Relaxed structures from a DFT study of the etch step *AuCl + *Cl → AuCl2(g) (the Au is an adatom, and takes Cl from the terrace) on Au(111) with 3.4 Cl per nm² on its terrace

They can include metastable forms and reference structures, such as a clean host or a free molecule. Learned potentials proposed many of the starting structures, and made any amorphous part.

A slab (Au65Cl5), relaxed in r2SCAN+rVV10 with the first 32 atoms held:
70
Lattice="11.5975 0 0 -5.7987 10.0437 0 0 0 25" pbc="T T F"
Au 0 1.674 6
Au 2.899 1.674 6
Au 5.799 1.674 6
Au 8.698 1.674 6
Au -1.45 4.185 6
Au 1.45 4.185 6
Au 4.349 4.185 6
Au 7.248 4.185 6
Au -2.899 6.696 6
Au 0 6.696 6
Au 2.899 6.696 6
Au 5.799 6.696 6
Au -4.349 9.207 6
Au -1.45 9.207 6
Au 1.45 9.207 6
Au 4.349 9.207 6
Au 1.45 0.837 8.367
Au 4.349 0.837 8.367
Au 7.248 0.837 8.367
Au 10.148 0.837 8.367
Au 0 3.348 8.367
Au 2.899 3.348 8.367
Au 5.799 3.348 8.367
Au 8.698 3.348 8.367
Au -1.45 5.859 8.367
Au 1.45 5.859 8.367
Au 4.349 5.859 8.367
Au 7.248 5.859 8.367
Au -2.899 8.37 8.367
Au 0 8.37 8.367
Au 2.899 8.37 8.367
Au 5.799 8.37 8.367
Au 0.001 0.025 10.72
Au 2.904 0.007 10.726
Au 4.365 2.509 10.704
Au 7.256 2.495 10.736
Au 10.142 2.512 10.724
Au 0.013 4.998 10.686
Au 2.901 4.978 10.711
Au 5.794 5.005 10.736
Au -4.337 7.545 10.726
Au -1.46 7.553 10.691
Au 1.449 7.558 10.679
Au 4.381 7.555 10.677
Au 8.687 -0.001 10.755
Au 1.431 2.53 10.771
Au 8.684 5.025 10.758
Au -0.008 10.041 10.813
Au -0.052 6.704 12.918
Au 3.014 6.737 12.919
Au 5.831 6.561 13.032
Au -4.266 9.31 13.045
Au 4.273 9.295 13.049
Au 5.772 1.629 13.126
Au 0.09 1.726 13.114
Au 2.92 1.726 13.092
Au 8.627 1.701 13.088
Au -1.37 4.225 13.081
Au 4.228 4.204 13.104
Au 7.391 4.207 13.12
Au -2.918 6.689 13.089
Au 1.437 9.182 13.191
Au -1.428 9.273 13.177
Au 1.441 4.194 13.331
Cl 5.764 8.333 14.937
Cl 5.869 3.409 15.083
Au 1.495 6.243 15.057
Cl 10.115 1.943 15.15
Cl -2.081 7.831 15.196
Cl 1.674 8.53 15.758

A slab (Au65Cl5), relaxed in r2SCAN+rVV10 with the first 32 atoms held:
70
Lattice="11.5975 0 0 -5.7987 10.0437 0 0 0 25" pbc="T T F"
Au 0 1.674 6
Au 2.899 1.674 6
Au 5.799 1.674 6
Au 8.698 1.674 6
Au -1.45 4.185 6
Au 1.45 4.185 6
Au 4.349 4.185 6
Au 7.248 4.185 6
Au -2.899 6.696 6
Au 0 6.696 6
Au 2.899 6.696 6
Au 5.799 6.696 6
Au -4.349 9.207 6
Au -1.45 9.207 6
Au 1.45 9.207 6
Au 4.349 9.207 6
Au 1.45 0.837 8.367
Au 4.349 0.837 8.367
Au 7.248 0.837 8.367
Au 10.148 0.837 8.367
Au 0 3.348 8.367
Au 2.899 3.348 8.367
Au 5.799 3.348 8.367
Au 8.698 3.348 8.367
Au -1.45 5.859 8.367
Au 1.45 5.859 8.367
Au 4.349 5.859 8.367
Au 7.248 5.859 8.367
Au -2.899 8.37 8.367
Au 0 8.37 8.367
Au 2.899 8.37 8.367
Au 5.799 8.37 8.367
Au 5.76 0.015 10.733
Au 1.423 2.48 10.668
Au 4.364 2.533 10.744
Au 7.236 2.514 10.706
Au 10.122 2.506 10.734
Au -0.029 5.026 10.729
Au 2.91 4.999 10.672
Au 1.408 7.544 10.672
Au 4.375 7.545 10.681
Au 7.245 7.511 10.728
Au -2.905 10.016 10.709
Au 2.921 10.039 10.735
Au 5.781 5.024 10.789
Au 8.694 5.005 10.785
Au -1.456 7.517 10.771
Au -5.789 10.037 10.773
Au 1.421 4.084 12.932
Au 2.868 6.742 12.877
Au -0.004 1.585 13.113
Au 8.661 1.639 13.055
Au 2.873 1.65 13.062
Au 5.699 1.689 13.116
Au -1.529 4.198 13.132
Au 7.151 4.175 13.132
Au -2.951 6.594 13.116
Au 5.758 6.609 13.126
Au -0.037 6.697 13.15
Au -4.397 9.213 13.062
Au 1.404 9.203 13.061
Au 4.228 9.233 13.14
Au -1.38 9.258 13.117
Au 4.267 4.147 13.31
Au 2.543 5.25 15.07
Cl -2.888 8.36 15.058
Cl 7.223 2.389 15.157
Cl -0.634 2.929 15.159
Cl 4.99 7.944 15.188
Cl 0.59 6.537 15.685

A slab (Au65Cl5), relaxed in r2SCAN+rVV10 with the first 32 atoms held:
70
Lattice="11.5975 0 0 -5.7987 10.0437 0 0 0 25" pbc="T T F"
Au 0 1.674 6
Au 2.899 1.674 6
Au 5.799 1.674 6
Au 8.698 1.674 6
Au -1.45 4.185 6
Au 1.45 4.185 6
Au 4.349 4.185 6
Au 7.248 4.185 6
Au -2.899 6.696 6
Au 0 6.696 6
Au 2.899 6.696 6
Au 5.799 6.696 6
Au -4.349 9.207 6
Au -1.45 9.207 6
Au 1.45 9.207 6
Au 4.349 9.207 6
Au 1.45 0.837 8.367
Au 4.349 0.837 8.367
Au 7.248 0.837 8.367
Au 10.148 0.837 8.367
Au 0 3.348 8.367
Au 2.899 3.348 8.367
Au 5.799 3.348 8.367
Au 8.698 3.348 8.367
Au -1.45 5.859 8.367
Au 1.45 5.859 8.367
Au 4.349 5.859 8.367
Au 7.248 5.859 8.367
Au -2.899 8.37 8.367
Au 0 8.37 8.367
Au 2.899 8.37 8.367
Au 5.799 8.37 8.367
Au 0.01 0.024 10.729
Au 2.906 0.036 10.725
Au 4.354 2.515 10.717
Au 7.252 2.496 10.74
Au 10.149 2.501 10.729
Au 0.002 4.988 10.7
Au 2.887 5.001 10.683
Au 5.815 4.999 10.717
Au 8.703 5.009 10.746
Au -4.347 7.544 10.692
Au 1.461 7.543 10.686
Au -1.476 7.555 10.681
Au 4.363 7.577 10.699
Au 8.699 0.001 10.769
Au 1.455 2.53 10.812
Au 0.011 10.035 10.764
Au -0.102 6.741 12.918
Au 3.019 6.7 12.972
Au -4.368 9.222 13.013
Au 8.729 1.564 13.076
Au 0.051 1.747 13.132
Au 2.88 1.692 13.116
Au 5.881 1.689 13.085
Au -1.304 4.223 13.09
Au 4.313 4.235 13.076
Au 7.102 4.234 13.114
Au -2.936 6.575 13.053
Au 5.827 6.715 13.063
Au 4.361 9.128 13.145
Au -1.36 9.279 13.071
Au 1.479 9.154 13.178
Au 1.508 4.209 13.283
Cl 8.655 3.336 14.996
Cl -2.77 8.295 15.007
Au 1.408 6.213 15.055
Cl 11.083 0.337 15.185
Cl 4.422 2.01 15.163
Cl 1.359 8.494 15.778

A slab (Au64Cl3), relaxed in r2SCAN+rVV10 with the first 32 atoms held:
67
Lattice="11.5975 0 0 -5.7987 10.0437 0 0 0 25" pbc="T T F"
Au 0 1.674 6
Au 2.899 1.674 6
Au 5.799 1.674 6
Au 8.698 1.674 6
Au -1.45 4.185 6
Au 1.45 4.185 6
Au 4.349 4.185 6
Au 7.248 4.185 6
Au -2.899 6.696 6
Au 0 6.696 6
Au 2.899 6.696 6
Au 5.799 6.696 6
Au -4.349 9.207 6
Au -1.45 9.207 6
Au 1.45 9.207 6
Au 4.349 9.207 6
Au 1.45 0.837 8.367
Au 4.349 0.837 8.367
Au 7.248 0.837 8.367
Au 10.148 0.837 8.367
Au 0 3.348 8.367
Au 2.899 3.348 8.367
Au 5.799 3.348 8.367
Au 8.698 3.348 8.367
Au -1.45 5.859 8.367
Au 1.45 5.859 8.367
Au 4.349 5.859 8.367
Au 7.248 5.859 8.367
Au -2.899 8.37 8.367
Au 0 8.37 8.367
Au 2.899 8.37 8.367
Au 5.799 8.37 8.367
Au 5.786 0.014 10.725
Au 8.702 0.007 10.739
Au 11.592 0.002 10.723
Au 1.468 2.512 10.73
Au 4.347 2.501 10.727
Au 7.239 2.511 10.716
Au 10.127 2.517 10.712
Au -0.01 5.023 10.694
Au 2.886 5.028 10.695
Au 5.798 5.029 10.731
Au 8.69 5.011 10.709
Au 1.443 7.53 10.692
Au 4.35 7.541 10.725
Au 7.242 7.536 10.721
Au -1.444 7.559 10.729
Au 2.89 0.002 10.761
Au 5.756 1.672 13.03
Au -4.296 9.244 13.026
Au -0.04 1.721 13.069
Au 8.75 1.698 13.113
Au 2.773 1.807 13.14
Au -1.43 4.213 13.112
Au 1.408 4.24 13.131
Au 4.286 4.209 13.072
Au 7.27 4.24 13.097
Au 5.758 6.603 13.094
Au -2.891 6.659 13.07
Au 0.015 6.652 13.13
Au 2.861 6.688 13.086
Au -1.403 9.057 13.135
Au 1.424 9.159 13.071
Au 4.227 9.241 13.109
Cl 5.872 8.464 15.041
Cl 3.733 0.496 15.112
Cl 7.16 2.431 15.12

A slab (Au64Cl3), relaxed in r2SCAN+rVV10 with the first 32 atoms held:
67
Lattice="11.5975 0 0 -5.7987 10.0437 0 0 0 25" pbc="T T F"
Au 0 1.674 6
Au 2.899 1.674 6
Au 5.799 1.674 6
Au 8.698 1.674 6
Au -1.45 4.185 6
Au 1.45 4.185 6
Au 4.349 4.185 6
Au 7.248 4.185 6
Au -2.899 6.696 6
Au 0 6.696 6
Au 2.899 6.696 6
Au 5.799 6.696 6
Au -4.349 9.207 6
Au -1.45 9.207 6
Au 1.45 9.207 6
Au 4.349 9.207 6
Au 1.45 0.837 8.367
Au 4.349 0.837 8.367
Au 7.248 0.837 8.367
Au 10.148 0.837 8.367
Au 0 3.348 8.367
Au 2.899 3.348 8.367
Au 5.799 3.348 8.367
Au 8.698 3.348 8.367
Au -1.45 5.859 8.367
Au 1.45 5.859 8.367
Au 4.349 5.859 8.367
Au 7.248 5.859 8.367
Au -2.899 8.37 8.367
Au 0 8.37 8.367
Au 2.899 8.37 8.367
Au 5.799 8.37 8.367
Au -0.007 0.016 10.727
Au 2.9 0.006 10.721
Au 4.338 2.509 10.723
Au 7.245 2.526 10.718
Au 10.139 2.51 10.735
Au -0.005 5.019 10.727
Au 2.894 5.022 10.709
Au -1.474 7.529 10.715
Au 1.438 7.54 10.691
Au 4.366 7.525 10.715
Au 7.244 7.514 10.718
Au -0.004 10.027 10.695
Au 2.892 10.03 10.695
Au 1.443 2.519 10.758
Au -2.901 5.023 10.759
Au 5.805 5.026 10.753
Au 4.419 4.24 13.03
Au 2.9 1.521 13.087
Au 0.003 1.562 13.087
Au 5.77 1.587 13.079
Au 8.651 1.558 13.072
Au 7.249 3.962 13.117
Au -1.512 4.259 13.082
Au 1.358 4.289 13.055
Au 2.841 6.741 13.079
Au -2.806 6.795 13.102
Au 0.015 6.762 13.118
Au 5.663 6.805 13.114
Au -4.366 9.163 13.078
Au -1.411 9.199 13.142
Au 4.278 9.207 13.121
Au 1.426 9.188 13.156
Cl 2.912 3.376 14.978
Cl 7.208 5.76 14.983
Cl -0.953 2.833 15.117

A slab (Au64Cl3), relaxed in r2SCAN+rVV10 with the first 32 atoms held:
67
Lattice="11.5975 0 0 -5.7987 10.0437 0 0 0 25" pbc="T T F"
Au 0 1.674 6
Au 2.899 1.674 6
Au 5.799 1.674 6
Au 8.698 1.674 6
Au -1.45 4.185 6
Au 1.45 4.185 6
Au 4.349 4.185 6
Au 7.248 4.185 6
Au -2.899 6.696 6
Au 0 6.696 6
Au 2.899 6.696 6
Au 5.799 6.696 6
Au -4.349 9.207 6
Au -1.45 9.207 6
Au 1.45 9.207 6
Au 4.349 9.207 6
Au 1.45 0.837 8.367
Au 4.349 0.837 8.367
Au 7.248 0.837 8.367
Au 10.148 0.837 8.367
Au 0 3.348 8.367
Au 2.899 3.348 8.367
Au 5.799 3.348 8.367
Au 8.698 3.348 8.367
Au -1.45 5.859 8.367
Au 1.45 5.859 8.367
Au 4.349 5.859 8.367
Au 7.248 5.859 8.367
Au -2.899 8.37 8.367
Au 0 8.37 8.367
Au 2.899 8.37 8.367
Au 5.799 8.37 8.367
Au 2.889 0.007 10.737
Au 8.699 0.009 10.735
Au 1.45 2.516 10.744
Au 4.333 2.516 10.719
Au 7.257 2.517 10.719
Au 10.14 2.516 10.741
Au -0.002 5.017 10.744
Au 2.896 5.018 10.709
Au 5.798 5.003 10.728
Au 8.693 5.02 10.707
Au -4.354 7.54 10.712
Au -1.451 7.522 10.695
Au 1.443 7.524 10.697
Au 4.347 7.537 10.707
Au -0.004 10.023 10.691
Au 5.795 10.037 10.743
Au 5.792 1.62 13.018
Au -0.016 1.755 13.027
Au 2.931 1.491 13.086
Au 8.655 1.492 13.089
Au 4.396 4.232 13.082
Au 7.186 4.233 13.088
Au -1.418 4.282 13.094
Au 1.394 4.283 13.1
Au -2.891 6.693 13.086
Au -0.009 6.736 13.144
Au 2.874 6.693 13.085
Au 5.79 6.696 13.105
Au -4.313 9.091 13.118
Au -1.417 9.14 13.123
Au 1.403 9.141 13.126
Au 4.298 9.093 13.108
Cl 2.839 3.179 15.028
Cl 8.706 3.178 15.035
Cl 0.015 0.24 15.079

A slab (Au65Cl5), relaxed in r2SCAN+rVV10 with the first 32 atoms held:
70
Lattice="11.5975 0 0 -5.7987 10.0437 0 0 0 25" pbc="T T F"
Au 0 1.674 6
Au 2.899 1.674 6
Au 5.799 1.674 6
Au 8.698 1.674 6
Au -1.45 4.185 6
Au 1.45 4.185 6
Au 4.349 4.185 6
Au 7.248 4.185 6
Au -2.899 6.696 6
Au 0 6.696 6
Au 2.899 6.696 6
Au 5.799 6.696 6
Au -4.349 9.207 6
Au -1.45 9.207 6
Au 1.45 9.207 6
Au 4.349 9.207 6
Au 1.45 0.837 8.367
Au 4.349 0.837 8.367
Au 7.248 0.837 8.367
Au 10.148 0.837 8.367
Au 0 3.348 8.367
Au 2.899 3.348 8.367
Au 5.799 3.348 8.367
Au 8.698 3.348 8.367
Au -1.45 5.859 8.367
Au 1.45 5.859 8.367
Au 4.349 5.859 8.367
Au 7.248 5.859 8.367
Au -2.899 8.37 8.367
Au 0 8.37 8.367
Au 2.899 8.37 8.367
Au 5.799 8.37 8.367
Au 8.686 0.009 10.696
Au 1.45 2.497 10.712
Au 4.354 2.511 10.743
Au 7.249 2.499 10.716
Au 10.137 2.515 10.723
Au -0.011 5.015 10.698
Au 2.911 5.022 10.717
Au 5.808 5.01 10.724
Au -4.351 7.536 10.743
Au -1.459 7.535 10.699
Au 1.468 7.525 10.704
Au 4.349 7.527 10.709
Au -5.782 10.039 10.728
Au -2.903 10.03 10.749
Au -0.018 10.04 10.737
Au 8.692 5.025 10.756
Au 1.463 4.216 13.024
Au 5.863 6.752 13.04
Au 2.874 1.614 13.073
Au 5.801 1.577 13.106
Au 8.735 1.599 13.094
Au -0.035 1.673 13.111
Au -1.421 4.131 13.094
Au 4.331 4.059 13.06
Au 7.24 4.197 13.065
Au -2.837 6.583 13.087
Au 0.013 6.692 13.054
Au 2.814 6.746 13.1
Au -1.352 9.183 13.102
Au 1.475 9.19 13.119
Au 4.298 9.194 13.083
Au -4.49 9.283 13.125
Cl 4.45 5.767 15.018
Cl -2.974 8.277 15.039
Cl 7.018 2.684 15.133
Au 0.827 3.087 15.531
Cl 2.807 1.949 15.659
Cl -1.14 4.243 15.702

A slab (Au65Cl5), relaxed in r2SCAN+rVV10 with the first 32 atoms held:
70
Lattice="11.5975 0 0 -5.7987 10.0437 0 0 0 25" pbc="T T F"
Au 0 1.674 6
Au 2.899 1.674 6
Au 5.799 1.674 6
Au 8.698 1.674 6
Au -1.45 4.185 6
Au 1.45 4.185 6
Au 4.349 4.185 6
Au 7.248 4.185 6
Au -2.899 6.696 6
Au 0 6.696 6
Au 2.899 6.696 6
Au 5.799 6.696 6
Au -4.349 9.207 6
Au -1.45 9.207 6
Au 1.45 9.207 6
Au 4.349 9.207 6
Au 1.45 0.837 8.367
Au 4.349 0.837 8.367
Au 7.248 0.837 8.367
Au 10.148 0.837 8.367
Au 0 3.348 8.367
Au 2.899 3.348 8.367
Au 5.799 3.348 8.367
Au 8.698 3.348 8.367
Au -1.45 5.859 8.367
Au 1.45 5.859 8.367
Au 4.349 5.859 8.367
Au 7.248 5.859 8.367
Au -2.899 8.37 8.367
Au 0 8.37 8.367
Au 2.899 8.37 8.367
Au 5.799 8.37 8.367
Au 1.46 2.518 10.7
Au 4.334 2.517 10.703
Au 7.252 2.519 10.702
Au 10.14 2.52 10.701
Au 2.897 5.036 10.711
Au 8.696 5.009 10.711
Au -1.432 7.547 10.704
Au 1.455 7.537 10.74
Au 4.34 7.538 10.738
Au 7.228 7.546 10.7
Au 0.003 10.042 10.701
Au 5.793 10.042 10.704
Au 8.7 0.007 10.759
Au -0.015 5.038 10.758
Au 5.809 5.032 10.753
Au -2.902 10.033 10.766
Au -0.008 1.698 13.028
Au 5.797 1.698 13.034
Au -2.907 6.708 12.986
Au 2.897 1.729 13.098
Au 8.691 1.675 13.098
Au -1.399 4.205 13.11
Au 1.441 4.178 13.085
Au 4.352 4.181 13.09
Au 7.183 4.214 13.114
Au -0.008 6.633 13.11
Au 5.801 6.646 13.1
Au 2.897 6.725 13.076
Au -4.304 9.265 13.086
Au -1.497 9.273 13.086
Au 1.478 9.278 13.099
Au 4.3 9.277 13.107
Cl -0.15 8.38 15.097
Cl 5.89 8.486 15.099
Cl 8.688 3.511 15.155
Au 2.888 4.121 15.555
Cl 2.862 1.837 15.731
Cl 2.914 6.404 15.661

A slab (Au65Cl5), relaxed in r2SCAN+rVV10 with the first 32 atoms held:
70
Lattice="11.5975 0 0 -5.7987 10.0437 0 0 0 25" pbc="T T F"
Au 0 1.674 6
Au 2.899 1.674 6
Au 5.799 1.674 6
Au 8.698 1.674 6
Au -1.45 4.185 6
Au 1.45 4.185 6
Au 4.349 4.185 6
Au 7.248 4.185 6
Au -2.899 6.696 6
Au 0 6.696 6
Au 2.899 6.696 6
Au 5.799 6.696 6
Au -4.349 9.207 6
Au -1.45 9.207 6
Au 1.45 9.207 6
Au 4.349 9.207 6
Au 1.45 0.837 8.367
Au 4.349 0.837 8.367
Au 7.248 0.837 8.367
Au 10.148 0.837 8.367
Au 0 3.348 8.367
Au 2.899 3.348 8.367
Au 5.799 3.348 8.367
Au 8.698 3.348 8.367
Au -1.45 5.859 8.367
Au 1.45 5.859 8.367
Au 4.349 5.859 8.367
Au 7.248 5.859 8.367
Au -2.899 8.37 8.367
Au 0 8.37 8.367
Au 2.899 8.37 8.367
Au 5.799 8.37 8.367
Au 5.791 0.02 10.717
Au -1.454 2.518 10.716
Au 1.462 2.506 10.71
Au 4.358 2.515 10.734
Au 7.243 2.513 10.718
Au -0.014 5.03 10.711
Au 2.908 5.03 10.717
Au 5.803 5.024 10.723
Au 8.694 5.019 10.739
Au -4.355 7.542 10.723
Au -1.443 7.543 10.682
Au 1.455 7.524 10.713
Au 4.354 7.53 10.749
Au -5.794 10.04 10.739
Au 2.905 10.027 10.727
Au -2.916 10.036 10.75
Au 0.004 1.703 13.038
Au 4.345 4.068 13.034
Au 1.454 4.236 13.039
Au 2.902 1.632 13.084
Au 5.802 1.559 13.104
Au 8.724 1.671 13.052
Au -1.415 4.217 13.106
Au 7.327 4.252 13.073
Au -2.822 6.726 13.102
Au -0.03 6.723 13.123
Au 2.758 6.766 13.093
Au 5.943 6.753 13.051
Au -4.25 9.21 13.146
Au -1.42 9.165 13.125
Au 1.409 9.206 13.123
Au 4.249 9.228 13.09
Cl 4.376 5.835 14.935
Cl 6.773 2.823 15.123
Cl 5.728 9.437 15.157
Au 0.815 2.971 15.514
Cl 2.885 2.003 15.658
Cl -1.241 3.956 15.705
